Relaxed point defects in Ti3SiN (Cmcm)

Each is one defect in a periodic cell, named by the atoms that it adds and removes. Nearby atoms may have rearranged, and its site needn't be the most stable one. Unless it was free, the lattice is the bulk crystal's, which may come from another functional.

One interstitial He atom (HeN4Si4Ti12), relaxed in r2SCAN with the lattice free:
21
Lattice="-1.5676 -5.2593 -0.0005 -6.2742 0.0012 0.0001 15.6856 -0.004 -7.992" pbc="T T T"
N 7.859 -5.231 -7.941
N 10.969 -5.232 -7.949
Ti 10.974 -1.419 -7.649
Ti 14.128 -1.337 -7.539
Ti 4.812 -4.615 -5.96
Ti 7.739 -4.587 -5.96
Si 9.41 -2.703 -5.96
Si 6.278 -2.608 -5.959
He 10.947 -0.406 -5.956
Ti 7.854 -1.335 -4.38
Ti 4.699 -1.417 -4.271
N 1.584 -5.229 -3.978
N 4.695 -5.229 -3.971
Ti -0.006 -3.853 -3.567
Ti 3.149 -3.854 -3.557
Si 1.57 -2.547 -1.986
Ti 0.002 -0.5 -1.961
Ti 3.139 -0.501 -1.966
Si -1.566 -2.546 -1.941
Ti -6.262 -3.852 -0.37
Ti -3.143 -3.853 -0.361

One interstitial O atom (N16OSi16Ti48), relaxed in r2SCAN with the lattice free:
81
Lattice="-6.2474 0 -8.0637 -6.2474 0 8.0637 6.2474 10.4063 0" pbc="T T T"
Ti -6.256 0.506 -6.071
Si -4.701 2.535 -6.085
Ti -1.574 5.72 -6.088
Ti -3.132 3.814 -4.507
Ti -1.573 9.044 -4.451
Ti -6.251 3.833 -4.444
Ti 1.549 9.052 -4.434
N -4.691 5.171 -4.08
N -1.573 5.171 -4.08
N -0.009 10.402 -4.064
Ti -3.132 6.589 -3.758
Ti -7.827 1.336 -3.673
Ti -4.69 1.351 -3.688
Ti -0.012 6.536 -3.659
Si -6.28 2.592 -2.039
Si -3.132 2.583 -2.039
Ti -4.686 4.612 -2.039
Ti -1.578 4.612 -2.039
Ti -7.803 4.653 -2.039
O -3.132 5.739 -2.039
Si -4.797 7.933 -2.039
Si -1.467 7.933 -2.039
Si 1.547 7.851 -2.039
Ti -3.132 9.861 -2.039
Ti 0.014 9.944 -2.039
Ti 3.116 9.895 -2.039
Ti -10.932 1.336 -0.406
Ti -7.827 1.336 -0.406
Ti -4.69 1.351 -0.391
Ti -1.574 1.351 -0.391
Ti -6.251 6.536 -0.42
Ti -0.012 6.536 -0.42
Ti 3.116 6.536 -0.427
Ti -3.132 6.589 -0.321
N -7.815 5.186 -0.031
N -4.691 5.171 0.001
N -1.573 5.171 0.001
N 1.551 5.186 -0.031
N -3.132 10.391 -0.024
N -0.009 10.402 -0.015
N 3.116 10.398 -0.019
Ti -9.379 3.834 0.363
Ti -6.251 3.833 0.365
Ti -3.132 3.814 0.429
Ti -0.013 3.833 0.365
Ti -4.691 9.044 0.372
Ti -1.573 9.044 0.372
Ti 1.549 9.052 0.355
Ti 4.682 9.052 0.355
Ti -9.379 0.508 1.991
Ti -6.256 0.506 1.992
Ti -3.132 0.508 1.993
Si -7.81 2.535 1.978
Si -4.701 2.535 2.006
Si -1.563 2.535 2.006
Ti -4.69 5.72 2.009
Ti -1.574 5.72 2.009
Ti 1.558 5.72 1.976
Si -6.256 7.749 1.992
Si -0.008 7.749 1.992
Si -3.132 7.77 2.025
Si 3.116 7.77 1.959
Ti -6.26 3.833 3.62
Ti -3.132 3.834 3.622
Ti 1.557 9.044 3.613
Ti -1.565 9.052 3.63
N -4.696 5.186 4.016
N -1.568 5.186 4.016
N -3.132 10.398 4.003
N -0.007 10.402 4
N 3.116 10.391 4.008
Ti -4.685 1.336 4.391
Ti -7.821 1.351 4.376
Ti -3.132 6.536 4.411
Ti -0.004 6.536 4.405
Si -6.231 2.592 6.024
Si -3.132 2.633 6.024
Ti -4.708 4.653 6.024
Si -1.563 7.851 6.024
Ti -0.03 9.944 6.024
N -0.007 10.402 8.049

One interstitial H atom (HN16Si16Ti48), relaxed in r2SCAN with the lattice free:
81
Lattice="-6.2626 0 -8.0284 -6.2626 0 8.0284 6.2626 10.3662 0" pbc="T T T"
Ti -6.242 0.525 -6.008
Si -4.677 2.552 -6.014
Ti -1.546 5.708 -6.012
Si -3.109 7.734 -6.01
Ti -6.243 3.836 -4.395
Ti -3.112 3.836 -4.395
Ti -1.546 9.018 -4.389
Ti 1.585 9.009 -4.402
N -9.374 0.001 -4.006
N -4.677 5.184 -4.007
N -1.546 5.185 -4.008
N 0.022 10.364 -4
Ti -7.808 1.348 -3.612
Ti -4.677 1.37 -3.613
Ti -3.115 6.528 -3.623
Ti 0.02 6.533 -3.619
H -4.677 0.436 -1.997
Si 0.022 2.635 -1.997
Si -6.27 2.671 -1.997
Si -3.085 2.671 -1.997
Ti -7.817 4.676 -1.997
Ti -4.677 4.661 -1.997
Ti -1.538 4.676 -1.997
Si -4.677 7.815 -1.997
Si -1.566 7.798 -1.997
Si 1.585 7.805 -1.997
Ti -3.111 9.841 -1.998
Ti -0.004 9.797 -1.998
Ti 3.174 9.797 -1.998
Ti -10.94 1.346 -0.376
Ti -7.808 1.348 -0.383
Ti -1.547 1.348 -0.383
Ti -4.677 1.37 -0.382
Ti -6.24 6.528 -0.372
Ti -3.115 6.528 -0.372
Ti 0.02 6.533 -0.376
Ti 3.151 6.533 -0.376
N -12.506 0.001 0.011
N -9.374 0.001 0.011
N -7.809 5.185 0.013
N -4.677 5.184 0.012
N -1.546 5.185 0.013
N 1.585 5.184 0.01
N 0.022 10.364 0.005
N 3.148 10.364 0.005
Ti -9.374 3.838 0.398
Ti -6.243 3.836 0.4
Ti -3.112 3.836 0.4
Ti 0.019 3.838 0.398
Ti -4.677 9.02 0.401
Ti -1.546 9.018 0.394
Ti 1.585 9.009 0.407
Ti 4.716 9.018 0.394
Ti -9.376 0.525 2.021
Ti -6.242 0.525 2.013
Ti -3.113 0.525 2.013
Si -7.809 2.547 2.017
Si -1.546 2.547 2.017
Si -4.677 2.552 2.019
Ti -4.677 5.71 2.018
Ti -1.546 5.708 2.017
Ti 1.585 5.71 2.016
Si -6.246 7.734 2.015
Si -3.109 7.734 2.015
Si 0.017 7.734 2.018
Ti -6.244 3.838 3.636
Ti -3.111 3.838 3.636
Ti -1.546 9.018 3.639
Ti 1.585 9.02 3.633
N -6.243 0.001 4.022
N -4.677 5.184 4.023
N -1.546 5.185 4.021
N -3.114 10.364 4.028
Ti -7.81 1.348 4.417
Ti -4.677 1.346 4.409
Ti -3.112 6.533 4.409
Ti 0.023 6.528 4.405
Si -3.114 2.635 6.031
Ti -4.677 4.664 6.031
Si -1.526 7.798 6.031
Ti 0.019 9.841 6.031

One interstitial B atom (BN16Si16Ti48), relaxed in r2SCAN with the lattice free:
81
Lattice="-6.2694 -0.0215 -8.0351 -6.2694 0.0216 8.0351 6.2694 10.4197 0.0275" pbc="T T T"
Ti -6.28 0.475 -6.061
Si -4.702 2.499 -6.053
Ti -1.584 5.718 -6.018
Ti -6.224 3.846 -4.368
Ti -3.179 3.846 -4.368
Ti -1.584 9.04 -4.407
Ti 1.568 9 -4.418
N -1.571 5.203 -4.018
N -4.702 5.3 -4.047
N -0.049 10.35 -4.023
Ti -4.702 1.128 -3.699
Ti -7.863 1.323 -3.649
Ti -3.127 6.575 -3.645
Ti -0.002 6.554 -3.631
B -4.702 2.984 -2.91
Si -6.387 2.681 -1.999
Si -3.016 2.681 -1.999
Si 0.005 2.652 -2.029
Ti -7.856 4.724 -2.008
Ti -1.547 4.724 -2.008
Ti -4.702 4.85 -1.968
Si -4.702 7.841 -1.998
Si -1.571 7.843 -2.006
Si 1.568 7.833 -2.011
Ti -0.006 9.846 -2.002
Ti 3.142 9.846 -2.002
Ti -3.139 9.873 -2.005
Ti -4.702 1.377 -0.473
Ti -10.971 1.345 -0.412
Ti -7.839 1.341 -0.408
Ti -1.564 1.341 -0.408
Ti -6.287 6.581 -0.359
Ti -3.116 6.581 -0.359
Ti 0.006 6.562 -0.388
Ti 3.129 6.562 -0.388
N -6.261 0.002 -0.035
N -3.142 0.002 -0.035
N -7.845 5.22 0.009
N -1.558 5.22 0.009
N 1.568 5.204 -0.004
N -3.136 10.409 -0.005
N -4.702 5.233 0.051
Ti -9.411 3.858 0.379
Ti -6.278 3.883 0.405
Ti -3.125 3.883 0.405
Ti 0.008 3.858 0.379
Ti -4.702 9.061 0.391
Ti -1.559 9.065 0.381
Ti 1.568 9.079 0.38
Ti 4.694 9.065 0.381
Ti -9.392 0.496 1.974
Ti -6.266 0.536 1.971
Ti -3.137 0.536 1.971
Si -7.856 2.564 2.011
Si -4.702 2.559 1.983
Si -1.547 2.564 2.011
Ti -1.549 5.739 2.017
Ti -4.702 5.774 2.026
Ti 1.568 5.752 1.998
Si -6.288 7.78 2.008
Si -3.115 7.78 2.008
Si 0.01 7.782 1.998
Si 3.125 7.782 1.998
Ti -6.272 3.871 3.615
Ti -3.131 3.871 3.615
Ti -1.549 9.061 3.628
Ti 1.568 9.091 3.624
N -4.702 5.219 4.017
N -1.562 5.225 4.017
N -3.085 10.371 4.012
N 0.008 10.429 4.017
N 3.128 10.429 4.017
Ti -7.809 1.344 4.386
Ti -4.702 1.367 4.388
Ti -3.131 6.575 4.404
Ti -0.007 6.597 4.39
Si -3.139 2.674 6.006
Ti -4.702 4.705 6.021
Si -1.563 7.865 6.03
Ti 0.005 9.895 6.03
N 0.003 10.43 8.03

One interstitial C atom (CN16Si16Ti48), relaxed in r2SCAN with the lattice free:
81
Lattice="-6.2604 -0.013 -8.0377 -6.2604 0.013 8.0377 6.2604 10.4062 0.0166" pbc="T T T"
Ti -6.269 0.484 -6.041
Si -4.775 2.512 -6.048
Ti -1.567 5.747 -6.034
Si -3.13 7.771 -6.025
C -3.13 2.2 -5.166
Ti -6.273 3.856 -4.415
Ti -3.13 3.998 -4.389
Ti -1.563 9.048 -4.402
Ti 1.557 9.029 -4.395
N -6.25 -0.003 -4.032
N -4.728 5.248 -4.013
N -1.532 5.248 -4.013
Ti -4.635 1.363 -3.696
Ti -7.817 1.346 -3.64
Ti -3.13 6.595 -3.621
Ti 0.009 6.561 -3.631
Si -6.238 2.641 -2.033
Si -0.022 2.641 -2.033
Si -3.13 2.686 -1.982
Ti -7.825 4.672 -2.007
Ti -4.704 4.704 -2.005
Ti -1.556 4.704 -2.005
Si -4.709 7.848 -2.009
Si -1.55 7.848 -2.009
Si 1.569 7.84 -2.003
Ti -3.13 9.859 -2.024
Ti 0.017 9.889 -2.018
Ti 3.13 9.867 -1.998
Ti -10.959 1.336 -0.421
Ti -7.822 1.336 -0.421
Ti -4.69 1.353 -0.396
Ti -1.569 1.353 -0.396
Ti -6.265 6.559 -0.384
Ti -3.13 6.558 -0.393
Ti 0.005 6.559 -0.384
Ti 3.13 6.555 -0.384
N -3.13 0.008 -0.01
N -7.83 5.207 0
N -4.694 5.212 0.004
N -1.566 5.212 0.004
N 1.57 5.207 0
N -3.13 10.384 -0.038
N 0.003 10.401 -0.005
Ti -9.39 3.848 0.397
Ti -6.263 3.864 0.384
Ti -3.13 3.858 0.392
Ti 0.003 3.864 0.384
Ti -4.713 9.039 0.364
Ti -1.547 9.039 0.364
Ti 1.569 9.058 0.389
Ti 4.692 9.058 0.389
Ti -9.39 0.4 1.963
Ti -6.251 0.497 1.996
Ti -3.13 0.529 1.999
Si -7.745 2.525 1.99
Si -4.699 2.554 2.007
Si -1.561 2.554 2.007
Ti -4.694 5.744 2.007
Ti -1.566 5.744 2.007
Ti 1.567 5.76 2.003
Si -6.262 7.771 2.007
Si -3.13 7.772 1.998
Si 0.002 7.771 2.007
Ti -6.247 3.869 3.622
Ti -3.13 3.857 3.619
Ti -1.556 9.042 3.643
Ti 1.564 9.061 3.635
N -6.27 0.01 4.005
N -3.13 0.013 4.003
N -4.691 5.211 4.015
N -1.569 5.211 4.015
N -3.13 10.312 4.049
Ti -7.885 1.376 4.341
Ti -4.703 1.359 4.397
Ti -3.13 6.552 4.412
Ti -0.009 6.574 4.406
Si -3.13 2.662 6.023
Ti -4.695 4.685 6.031
Si -1.569 7.853 6.035
Ti -0.017 9.902 6.02
N -0.003 10.414 8.033

One interstitial Ag atom (AgN16Si16Ti48), relaxed in r2SCAN with the lattice free:
81
Lattice="-6.2648 -0.0266 -8.0796 -6.2648 -0.0266 8.0796 -6.2199 10.5113 0" pbc="T T T"
Si -8.016 2.577 -6.048
Ti -10.9 5.78 -6.048
Ti -12.589 10.372 -6.048
Ti -9.367 3.892 -4.417
Ti -6.224 3.969 -4.428
Ti -10.895 9.046 -4.371
Ti -14.092 9.023 -4.339
N -7.785 5.27 -4.055
N -10.904 5.242 -4.034
N -15.608 10.445 -4.018
N -12.488 10.374 -3.964
N -9.346 10.478 -4.019
Ti -7.777 1.288 -3.706
Ti -9.343 6.605 -3.659
Ti -4.725 1.263 -3.649
Ti -12.459 6.582 -3.616
Si -9.351 2.622 -2.063
Ti -7.75 4.759 -2.054
Si -12.499 2.641 -1.984
Si -3.086 2.648 -1.954
Si -6.234 2.667 -2.033
Ti -10.922 4.713 -2.017
Ti -4.657 4.74 -2
Si -14.041 7.87 -1.977
Si -10.897 7.891 -1.991
Si -7.776 7.896 -2.04
Ti -15.606 9.923 -2.01
Ti -12.474 9.906 -1.98
Ti -9.341 9.949 -2.007
Ti -10.99 1.237 -0.368
Ti -7.824 1.329 -0.374
Ti -4.684 1.329 -0.367
Ti -15.607 6.578 -0.358
Ti -12.459 6.606 -0.369
Ti -9.333 6.646 -0.372
Ti -6.194 6.608 -0.4
Ti -1.512 1.315 -0.31
N -6.223 10.401 -0.053
N -6.254 -0.024 0.016
N -14.049 5.243 0.039
N -10.891 5.254 -0.003
N -7.716 5.292 -0.024
N -4.639 5.269 0.017
N -15.61 10.451 0.003
N -9.343 10.471 0.001
Ti -9.219 4.001 0.11
Ti -7.827 9.05 0.322
Ti -12.489 3.942 0.411
Ti -6.184 3.887 0.391
Ti -3.102 3.919 0.4
Ti -17.159 9.019 0.355
Ti -14.026 9.105 0.393
Ti -10.91 9.115 0.393
Ti -9.385 0.301 2.031
Ti -3.124 0.413 2.031
Ti -6.254 0.484 2.031
Si -12.108 2.037 2.031
Si -4.654 2.537 2.031
Si -7.726 2.575 2.031
Ag -10.118 2.88 2.031
Ti -14.046 5.8 2.031
Ti -10.89 5.801 2.031
Ti -7.755 5.766 2.031
Si -15.601 7.819 2.031
Si -12.466 7.825 2.031
Si -9.341 7.822 2.031
Si -6.22 7.802 2.031
Ti -6.184 3.887 3.671
Ti -14.026 9.105 3.67
Ti -10.91 9.115 3.669
N -6.254 -0.024 4.047
Ti -9.219 4.001 3.953
N -10.891 5.254 4.066
N -7.716 5.292 4.087
Ti -7.824 1.329 4.437
Ti -4.684 1.329 4.43
Ti -12.459 6.606 4.432
Ti -9.333 6.646 4.435
Ti -12.474 9.906 6.043
Ti -7.75 4.759 6.117
Si -10.897 7.891 6.053
